Relaxed surfaces of TlBaBi2Nb3O12 (R32)

Miller indices refer to the conventional cell with roughly a = 7.5 Å, c = 20.4 Å. A slab's termination, or an adsorbate's site, needn't be the most stable one. Unless it was free, the lattice is the bulk crystal's, which may come from another functional.

A (0001) slab (4 Ba, 8 Bi, 12 Nb, 48 O and 4 Tl atoms), relaxed in r2SCAN with the first 18 atoms held:
76
Lattice="7.5374 0 0 0 13.0551 0 0 0 29.4055" pbc="T T F"
O 0.085 1.763 13.243
O 5.253 5.572 13.243
O 2.199 5.719 13.243
O 3.854 8.291 13.243
O 1.485 12.1 13.243
O 5.968 12.247 13.243
Bi 0 0 14.284
Bi 3.769 6.528 14.284
Tl 0 4.352 14.703
Tl 3.769 10.879 14.703
Bi 3.769 2.176 15.121
Bi 0 8.703 15.121
O 3.854 0.412 16.163
O 2.199 2.984 16.163
O 5.253 3.131 16.163
O 0.085 6.94 16.163
O 5.968 9.512 16.163
O 1.485 9.659 16.163
Bi 7.53 4.358 8.325
Bi 3.777 10.874 8.319
Tl 0.008 0.027 8.567
O 0.093 2.566 9.349
O 2.204 11.711 9.349
O 5.968 5.109 9.4
O 1.459 5.286 9.394
O 3.867 9.152 9.395
O 5.259 11.861 9.354
Ba 3.775 2.19 10.925
O 1.419 0.778 10.959
O 6.162 0.826 10.952
O 3.752 4.872 11.028
O 2.34 7.363 11.021
O 5.204 7.352 11.018
Ba 0.001 8.687 10.996
O 7.525 11.432 10.957
Nb 7.432 2.214 11.338
Nb 1.95 5.342 11.299
Nb 5.705 5.552 11.301
Nb 3.654 8.678 11.299
Nb 5.706 11.858 11.333
Nb 1.97 12.045 11.337
O 1.449 3.512 11.587
O 6.097 3.495 11.609
O 7.517 6.002 11.599
O 2.34 10.049 11.584
O 5.221 10.071 11.6
O 3.771 12.559 11.591
O 0.002 2.672 17.814
O 1.452 5.16 17.806
O 6.109 5.182 17.822
O 3.748 9.229 17.806
O 2.329 11.736 17.797
O 5.218 11.719 17.818
Nb 5.739 3.186 18.068
Nb 1.937 3.373 18.073
Nb 7.422 6.553 18.107
Nb 1.937 9.679 18.104
Nb 5.719 9.889 18.107
Nb 3.663 13.017 18.067
O 5.188 1.398 18.446
O 3.756 3.799 18.449
Ba 3.769 6.544 18.409
O 1.435 7.879 18.388
O 6.108 7.868 18.384
O 7.52 10.359 18.378
O 2.394 1.349 18.454
Ba 0.007 13.041 18.48
O 0.098 6.079 20.011
O 5.228 9.944 20.012
O 2.199 10.122 20.006
O 1.49 3.37 20.052
O 5.972 3.52 20.057
O 3.862 12.665 20.057
Tl 3.777 2.149 20.839
Bi 0.008 4.357 21.086
Bi 3.761 10.873 21.081

A (01-12) slab (2 Ba, 4 Bi, 6 Nb, 24 O and 2 Tl atoms), relaxed in r2SCAN with the first 15 atoms held:
38
Lattice="7.5374 0 0 0 8.0756 0 0 0 27.2016" pbc="T T F"
O 7.523 7.389 11.731
Nb 5.711 6.892 11.958
Nb 1.943 6.783 12.128
O 3.754 6.286 12.355
Bi 3.769 1.861 12.734
O 2.199 0.548 12.853
O 5.253 0.468 12.977
O 0.085 3.665 13.399
O 6.117 6.05 13.824
O 1.434 6.063 13.803
Tl 0 1.041 14.792
Ba 3.769 5.078 14.792
Nb 7.421 5.078 14.792
O 1.434 4.094 15.782
O 6.117 4.107 15.761
O 4.712 0.682 8.071
O 1.94 1.473 8.616
Ba 7.363 0.117 9.096
Nb 3.457 0.761 9.355
Tl 3.681 4.892 9.697
O 2.377 7.386 10.173
O 5.102 7.583 10.366
O 3.914 2.12 10.684
O 1.512 5.04 11.169
O 5.977 5.033 11.206
Bi 7.524 3.673 11.354
O 0.125 6.435 16.243
O 5.159 1.654 16.515
O 3.727 3.986 17.197
Nb 1.923 3.543 17.491
Nb 5.748 3.331 17.646
O 2.339 1.673 17.825
O 7.527 2.866 17.753
Bi 4.159 0.723 18.052
Bi 0.009 6.437 18.3
O 5.977 5.107 18.381
O 1.492 5.005 18.627
O 5.009 2.305 19.104

A (10-14) slab (3 Ba, 6 Bi, 9 Nb, 36 O and 3 Tl atoms), relaxed in r2SCAN with the first 29 atoms held:
57
Lattice="7.5374 0 0 0 11.0466 0 0 0 30.1454" pbc="T T F"
O 2.348 5.411 12.137
O 5.203 5.392 12.122
Bi 3.769 9.835 12.185
O 5.253 2.621 12.797
O 2.199 2.737 12.888
Tl 0 0.761 13.195
Ba 0 6.284 13.195
Nb 3.652 6.284 13.195
O 2.199 9.831 13.503
O 5.253 9.947 13.594
Bi 3.769 2.733 14.206
O 2.348 7.157 14.254
O 5.203 7.176 14.269
O 3.854 4.763 14.471
O 7.523 8.597 14.627
Nb 5.711 8.776 15.143
Nb 1.943 8.935 15.268
O 3.754 9.114 15.784
O 0.085 1.901 15.94
O 1.434 10.535 16.142
Bi 0 3.932 16.205
O 6.117 10.554 16.157
O 1.485 7.764 16.817
O 5.968 7.88 16.907
Ba 3.769 0.38 17.215
Nb 7.421 0.38 17.215
Tl 3.769 5.904 17.215
O 5.968 3.927 17.523
O 1.485 4.043 17.614
O 0.205 2.927 7.679
O 5.868 0.621 7.998
Bi 0.031 4.926 8.178
O 1.166 0.196 8.513
Nb 7.346 1.373 8.741
Ba 3.596 1.338 8.943
O 5.986 4.696 9.469
O 1.506 4.898 9.601
Tl 3.824 6.274 9.677
O 1.318 2.136 10.233
O 6.17 2.01 10.282
O 3.738 3.486 10.573
Nb 1.886 3.618 11.136
Nb 5.734 3.687 11.215
O 7.519 4.004 11.8
O 3.844 7.803 11.902
Bi 7.533 7.872 18.246
O 6.095 1.27 18.263
O 1.465 1.18 18.404
O 0.058 9.911 18.415
O 3.715 2.674 18.534
Nb 1.915 2.855 19.054
Nb 5.754 3.001 19.275
O 7.532 3.15 19.696
O 4.998 4.643 20.101
O 5.109 2.091 20.906
O 2.358 3.334 20.866
Bi 4.167 3.708 21.764

A (11-23) slab (4 Ba, 8 Bi, 12 Nb, 48 O and 4 Tl atoms), relaxed in r2SCAN with the first 28 atoms held:
76
Lattice="8.0756 0 0 3.5175 12.5723 0 0 0 28.3616" pbc="T T F"
Tl 4.558 0.984 11.862
Nb 0.52 1.089 11.913
Nb 2.224 7.18 11.913
Bi 7.256 9.267 12.065
O 11.129 11.834 12.125
O 2.83 9.114 12.412
O 4.065 6.633 12.453
O 8.568 10.731 12.644
O 1.933 0.298 13.078
O 7.624 1.838 13.354
Nb 10.409 10.644 13.408
Ba 8.596 4.373 13.51
O 9.581 6.905 13.642
O 7.183 8.295 13.868
O 5.13 2.244 14.493
O 3.986 10.61 14.526
O 9.803 12.23 14.622
O 9.567 9.463 14.909
Bi 5.378 12.052 14.956
Nb 6.783 1.386 15.21
Tl 4.558 7.762 15.159
Nb 8.596 7.867 15.21
Bi 3.738 3.473 15.362
O 7.611 6.04 15.421
O 7.389 3.32 15.708
O 0.548 0.839 15.75
O 5.051 4.937 15.941
O 10.009 7.076 16.375
Bi 6.255 10.198 7.439
O 4.703 7.444 7.507
O 0.537 1.438 7.732
O 7.001 12.218 7.855
O 4.551 11.305 7.969
Nb 1.942 0.463 8.571
Bi 7.203 2.604 8.714
O 3.153 5.019 8.717
Nb 4.178 6.585 8.948
Tl 7.899 7.22 8.912
O 2.787 2.195 9.144
O 8.639 3.973 9.319
O 6.429 9.404 9.288
Nb 2.337 3.78 10.047
O 5.72 6.081 9.996
O 3.119 7.703 9.992
Ba 3.933 10.207 10.233
O 1.581 0.055 10.339
O 7.285 1.546 10.478
O 4.057 3.834 11.128
O 8.655 7.985 11.17
O 1.829 5.455 11.26
O 1.539 2.687 11.569
Bi 5.373 5.183 11.892
O 7.64 8.498 16.698
Nb 6.948 4.849 16.776
O 6.204 1.069 17.019
Ba 9.631 10.924 17.149
O 3.366 2.558 17.209
O 5.044 11.681 17.516
O 8.509 4.687 17.865
O 5.939 3.522 18.024
O 6.433 6.426 17.971
Tl 0.841 1.649 18.143
Bi 2.166 5.984 18.146
Nb 4.799 1.924 18.317
O 4.143 0.054 18.418
O 5.408 9.199 18.623
Nb 7.25 8.059 18.679
Nb 6.268 11.194 18.808
O 7.856 9.936 18.862
O 8.941 7.354 19.052
O 3.775 6.757 19.798
O 4.582 2.452 19.998
Ba 5.643 4.993 20.083
Bi 4.583 8.529 20.439
O 5.552 11.471 20.382
O 6.491 7.608 20.47

A (11-23) slab (6 Ba, 12 Bi, 18 Nb, 72 O and 6 Tl atoms), relaxed in r2SCAN with the first 28 atoms held:
114
Lattice="8.0756 0 0 3.5175 12.5723 0 0 0 34.9548" pbc="T T F"
Nb 6.783 1.386 15.21
Tl 4.558 7.762 15.159
Nb 8.596 7.867 15.21
Bi 3.738 3.473 15.362
O 7.611 6.04 15.421
O 7.389 3.32 15.708
O 0.548 0.839 15.75
O 5.051 4.937 15.941
O 10.009 7.076 16.375
Nb 6.892 4.85 16.705
O 7.624 8.616 16.651
Ba 8.596 11.151 16.807
O 6.063 1.111 16.938
O 3.665 2.501 17.165
O 8.544 4.816 17.822
O 5.13 9.023 17.79
O 6.286 6.436 17.918
O 6.05 3.669 18.205
Bi 1.861 6.258 18.253
Tl 1.041 1.968 18.455
Nb 5.078 2.073 18.507
Nb 6.783 8.165 18.507
O 4.094 0.246 18.718
Bi 3.738 10.251 18.658
O 8.623 7.617 19.047
O 7.389 10.098 19.005
O 5.051 11.715 19.237
O 6.492 1.282 19.671
O 4.789 7.306 7.546
O 0.917 1.183 7.849
Bi 6.136 9.75 7.922
O 4.666 11.147 8.065
O 7.196 11.613 8.533
Bi 7.555 2.461 8.624
Nb 2.273 0.293 8.87
Tl 8.421 6.466 8.976
O 8.964 3.877 9.188
O 3.501 5.133 9.185
O 3.067 2.043 9.331
Nb 4.507 6.998 9.252
O 5.475 8.792 9.69
O 2.863 7.761 9.832
Ba 3.106 10.447 10.01
Nb 2.628 3.794 10.127
O 5.982 5.906 10.056
O 7.431 1.445 10.408
O 5.139 12.463 10.505
O 1.764 5.444 11.248
O 8.597 8.032 11.162
O 4.069 3.756 11.502
O 1.571 2.676 11.61
Nb 2.185 7.217 11.845
Nb 0.562 1.119 11.97
Bi 5.466 5.204 11.95
O 4.14 6.755 12.013
Tl 4.596 0.981 12.124
Bi 7.168 9.294 12.052
O 11.117 11.905 12.191
O 2.802 9.127 12.352
O 8.608 10.711 12.58
O 1.971 0.38 13.159
O 7.611 1.902 13.314
Nb 10.408 10.631 13.426
Ba 8.734 4.37 13.571
O 9.676 6.897 13.592
O 7.228 8.235 13.831
O 5.122 2.231 14.458
O 4.001 10.599 14.514
O 9.796 12.242 14.596
O 9.575 9.468 14.888
Bi 5.377 12.038 15.006
O 3.968 2.836 19.864
Nb 6.896 11.625 20.031
Ba 5.005 5.38 20.076
O 6.093 7.872 20.211
O 3.685 9.248 20.429
O 8.501 11.647 21.166
O 2.822 0.655 21.255
O 1.47 3.145 21.269
O 6.067 10.434 21.495
Bi 6.454 0.459 21.688
Nb 3.267 2.439 21.733
Bi 8.236 4.65 21.74
Tl 9.258 8.721 21.814
Nb 5.092 8.805 21.817
O 4.161 6.998 21.934
O 9.618 6.082 22.137
O 5.122 1.993 22.206
O 3.838 4.317 22.166
O 6.532 8.1 22.975
O 4.047 9.44 23.229
Nb 3.319 5.86 23.271
O 7.814 3.798 23.633
Ba 6.531 11.917 23.646
O 2.699 2.068 23.664
O 9.26 12.507 23.947
O 2.218 4.639 24.338
O 4.848 5.659 24.422
O 2.82 7.438 24.429
Nb 1.155 2.886 24.616
Tl 5.358 2.906 24.615
O 8.293 1.147 24.677
Bi 6.626 6.943 24.723
O 9.831 10.135 25.11
Nb 3.653 9.085 25.181
Nb 10.634 12.175 25.199
O 4.175 10.976 25.325
O 5.326 8.352 25.591
O 1.174 3.316 26.335
O 8.252 7.675 26.318
Ba 2.093 5.927 26.515
O 9.971 12.467 26.783
Bi 9.05 9.461 26.941
O 2.883 8.573 26.966

A (02-21) slab (4 Ba, 8 Bi, 12 Nb, 48 O and 4 Tl atoms), relaxed in r2SCAN with the first 33 atoms held:
76
Lattice="7.5374 0 0 -3.7687 13.7784 0 0 0 29.3137" pbc="T T F"
O 3.854 0.82 12.332
Bi 3.769 12.678 12.442
O -0.014 9.942 12.539
O 1.485 7.623 12.87
Nb -1.826 9.577 12.946
Ba 0 2.671 13.045
Nb 3.652 2.671 13.045
O -1.57 7.599 13.015
Nb 1.943 9.545 13.145
O 2.199 11.522 13.076
O -2.284 11.499 13.221
Bi 0 6.443 13.649
O 3.754 9.18 13.552
O 3.854 4.523 13.759
O 2.348 2.167 14.321
O 5.203 2.164 14.346
Tl 0 12.748 14.657
O -1.42 9.549 14.992
O 1.434 9.553 14.968
O 0.085 7.193 15.554
Bi 3.769 5.273 15.665
O -0.014 2.537 15.762
O 1.485 0.218 16.093
O 5.968 0.195 16.238
Nb 5.711 2.172 16.168
O 2.199 4.117 16.299
Nb -0.117 9.045 16.268
Ba 3.769 9.045 16.268
Nb 1.943 2.14 16.368
O 5.253 4.094 16.444
O 3.754 1.775 16.775
Bi 3.769 12.817 16.872
O 0.085 10.897 16.982
Bi 0.37 4.411 7.678
O 1.193 2.537 7.916
Tl -3.637 13.743 8.413
O 6.111 3.903 8.548
O 4.656 9.65 8.606
O 1.93 10.692 8.867
O 3.74 3.047 9.363
O 1.32 4.686 9.491
O 5.285 0.811 9.683
Nb 1.971 2.818 9.756
Nb 3.468 10.279 9.791
O 2.155 0.821 9.891
Ba -0.095 9.488 9.865
Nb 5.662 2.679 9.952
O -0.065 2.345 10.411
O 3.956 12.065 10.46
Bi -0.027 13.498 10.614
O 2.392 9.278 11.091
O -2.408 9.575 11.191
O 2.307 3.114 11.709
O 5.226 3.235 11.67
Tl 3.676 6.762 11.659
O 1.472 8.437 17.525
O -1.433 8.507 17.496
Tl -0.397 5.169 17.966
O 1.346 2.129 18.086
O 6.154 2.381 18.169
O -3.645 13.456 18.807
O 3.731 9.004 18.87
Bi -0.009 11.711 18.895
O 5.121 6.58 19.293
Nb 1.919 8.707 19.323
Nb -0.316 1.421 19.535
Ba 3.559 2.098 19.531
O -1.555 10.5 19.471
Nb -1.798 8.596 19.56
O 1.472 10.509 19.708
O -0.019 8.202 19.803
O 5.701 1.15 20.509
O 2.363 7.242 20.491
O 0.963 2.046 20.641
Bi 4.165 6.469 21.122
O 5.039 8.335 21.329

A (02-21) slab (6 Ba, 12 Bi, 18 Nb, 72 O and 6 Tl atoms), relaxed in r2SCAN with the first 33 atoms held:
114
Lattice="7.5374 0 0 -3.7687 13.7784 0 0 0 35.7594" pbc="T T F"
O 0.085 7.193 15.554
Bi 3.769 5.273 15.665
O -0.014 2.537 15.762
O 1.485 0.218 16.093
O 5.968 0.195 16.238
Nb 5.711 2.172 16.168
O 2.199 4.117 16.299
Nb -0.117 9.045 16.268
Ba 3.769 9.045 16.268
Nb 1.943 2.14 16.368
O 5.253 4.094 16.444
O 3.754 1.775 16.775
Bi 3.769 12.817 16.872
O 0.085 10.897 16.982
O -1.42 8.541 17.544
O 1.434 8.537 17.568
Tl 0 5.343 17.88
O 1.434 2.149 18.191
O 6.117 2.145 18.215
O -3.684 13.567 18.777
Bi 0 11.647 18.888
O 3.754 8.911 18.985
O 5.253 6.592 19.315
Nb 1.943 8.546 19.391
Nb -0.117 1.641 19.491
Ba 3.769 1.641 19.491
O 2.199 6.569 19.461
O -1.57 10.491 19.521
Nb -1.826 8.514 19.591
O 1.485 10.468 19.667
O -0.014 8.149 19.998
Bi 3.769 5.413 20.094
O 0.085 3.493 20.205
O 1.259 3.19 7.977
Bi 0.468 5.089 8.115
Tl 0.08 0.051 8.572
O 4.216 10.101 8.661
O 6.192 4.416 8.836
O 3.808 3.358 9.414
O 1.716 11.353 9.428
O 5.345 1.11 9.537
O 2.263 1.081 9.734
Nb 2.042 3.012 9.771
O 1.42 5.013 9.932
Ba -0.187 9.775 9.929
Nb 5.728 2.968 9.995
Nb 3.301 10.595 10.084
O -0.004 2.526 10.4
Bi 0.103 13.687 10.411
O 4.154 12.356 10.663
O 2.279 9.161 10.965
O -2.516 9.813 11.26
Tl 3.344 6.45 11.388
O 5.311 3.392 11.738
O 2.355 3.163 11.752
O 4.034 0.93 12.188
O -0.061 9.886 12.493
O 2.321 11.336 12.599
Bi 3.805 12.757 12.666
O 1.459 7.495 12.894
O -1.613 7.63 12.983
Nb -1.898 9.598 12.993
Nb 3.695 2.67 13.072
Ba 0.044 2.762 13.074
Nb 1.914 9.436 13.054
O -2.314 11.528 13.471
O 3.706 9.103 13.577
O 3.805 4.528 13.738
Bi -0.118 6.422 13.677
O 2.385 2.124 14.278
O 5.223 2.204 14.307
O 1.387 9.586 14.864
Tl -0.103 12.672 14.865
O -1.448 9.541 15.016
O 6.07 1.122 20.673
O 1.361 1.116 20.807
Tl 3.759 11.872 21.199
O 2.385 8.544 21.433
O 5.2 8.508 21.4
O 3.824 6.136 21.986
O 3.686 1.511 22.114
Bi -0.097 4.246 22.111
O 1.435 12.92 22.279
Nb 1.902 1.18 22.694
O 5.904 3.04 22.688
Ba 0.009 7.937 22.709
Nb 3.65 7.984 22.727
Nb 5.617 1.076 22.753
O 1.455 3.126 22.829
O -1.587 12.979 22.798
Bi -0.005 11.7 23.091
O -0.081 0.755 23.221
O 3.97 9.703 23.638
O 5.262 7.256 23.94
O 2.315 7.425 23.926
Tl 3.376 4.203 24.368
O 5.012 0.93 24.461
O 2.331 1.348 24.649
O 0.247 12.218 25.054
O -0.033 7.785 25.33
O 1.349 5.357 25.575
Bi 3.841 10.466 25.569
Nb -1.846 7.424 25.75
Nb 3.374 0.11 25.825
Ba 7.229 0.791 25.906
Nb 1.965 7.378 25.997
O 2.256 9.256 26.084
O 3.738 6.9 26.178
O -2.276 9.177 26.332
O -1.964 13.401 26.65
O -1.402 5.878 26.804
O 4.548 0.67 27.048
Bi 0.414 5.1 27.389
O 1.264 6.954 27.738

A (21-31) slab (5 Ba, 10 Bi, 15 Nb, 60 O and 5 Tl atoms), relaxed in r2SCAN with the first 38 atoms held:
95
Lattice="8.0756 0 0 -2.477 16.9212 0 0 0 28.0057" pbc="T T F"
O 5.451 1.378 11.903
O 5.13 7.461 11.949
Nb 1.561 16.895 12.017
Tl 0 0 12.131
Nb 6.783 8.557 12.169
O 0.548 9.321 12.257
O 0.148 15.582 12.524
O 3.986 3.922 12.758
O 3.871 13.933 12.799
Bi 0.221 13.567 12.897
O -0.451 6.828 12.98
O 3.053 1.284 13.309
Nb 2.334 3.03 13.431
O 1.492 4.939 13.411
Ba 5.078 11.561 13.355
O 2.545 16.276 13.749
O 0.493 2.38 13.843
Bi 1.861 9.554 13.814
O 6.286 9.182 13.884
O 1.933 7.578 14.353
O 1.613 13.661 14.399
Nb 0.52 6.174 14.466
Tl 4.558 6.2 14.58
Nb 3.265 14.757 14.618
O 5.106 15.521 14.706
O 7.183 4.86 14.973
O 2.83 3.212 15.248
O 0.468 10.122 15.207
Bi 7.256 2.846 15.346
O 4.107 13.028 15.429
Ba 4.038 0.839 15.805
O -0.464 7.484 15.758
Nb -1.184 9.23 15.881
O 6.05 11.139 15.861
O 1.505 5.555 16.199
O 5.051 8.58 16.292
O 2.768 15.382 16.334
Bi -1.657 15.754 16.263
O -0.443 6.57 7.681
Bi 0.194 3.529 7.897
O 4.044 11.406 8.145
Bi 4.541 13.48 8.109
O 6.283 9.454 8.382
O 1.267 1.688 8.458
Nb 6.619 7.581 8.713
O 2.619 13.688 8.95
O 1.862 4.181 9.009
O 4.971 6.73 9.033
O -1.748 12.301 9.123
Nb 5.309 10.758 9.456
Tl 1.747 10.884 9.455
Ba 0.367 14.789 9.494
O 7.155 3.695 9.557
Nb 2.412 2.399 9.809
O 4.203 2.933 9.755
O 3.802 9.352 9.895
O 4.923 14.486 10.017
O -0.611 7.637 10.36
O 2.941 0.539 10.498
Bi 3.657 7.42 10.505
O 4.09 11.972 10.829
Ba 0.549 5.314 10.987
Nb 3.43 13.762 10.984
O 2.457 15.6 10.991
O 6.12 10.083 11.204
Bi 5.509 3.367 11.34
O 1.45 13.141 11.286
O 1.648 2.874 11.424
O -1.527 13.81 16.75
O 0.469 3.047 16.87
Tl 0.724 12.472 16.922
Nb 2.179 3.945 17.046
Nb 4.969 12.414 17.035
O 4.028 4.532 17.441
O 5.03 16.606 17.547
O 3.748 11.148 17.563
O 2.731 2.005 17.67
Bi 3.507 8.92 17.702
O -0.584 9.312 17.752
O 4.076 13.865 18.103
Ba 0.399 6.776 18.23
Nb 3.657 15.674 18.423
O 2.08 16.919 18.509
O 6.227 11.89 18.631
O 2.871 7.039 18.754
O 1.751 4.517 18.858
O 4.916 9.05 19.246
Nb 6.469 10.136 19.196
Nb 3.346 1.308 19.312
Bi 3.709 5.196 19.412
O 4.015 2.768 20.132
O 4.135 15.848 20.122
O 2.024 0.516 20.233
O -0.671 9.939 20.642
Tl -2.103 16.402 21.646
